Relaxed structures from a DFT study of a free-standing 0.8 nm thick (100) film of Al (Fm-3m); 4 atomic layers

They can include metastable forms, forms that only their symmetry keeps from distorting, and reference structures, such as a clean host or a free molecule. Many lattices were held, and may come from another functional.

A film (4 Al atoms), relaxed in PBEsol:
4
Lattice="2.8202 0 0 0 2.8202 0 0 0 21" pbc="T T F"
Al 1.41 1.41 7.375
Al 0 0 9.448
Al 1.41 1.41 11.552
Al 0 0 13.625

A film (4 Al atoms), relaxed in r2SCAN:
4
Lattice="2.8202 0 0 0 2.8202 0 0 0 21" pbc="T T F"
Al 1.41 1.41 7.418
Al 0 0 9.466
Al 1.41 1.41 11.534
Al 0 0 13.582
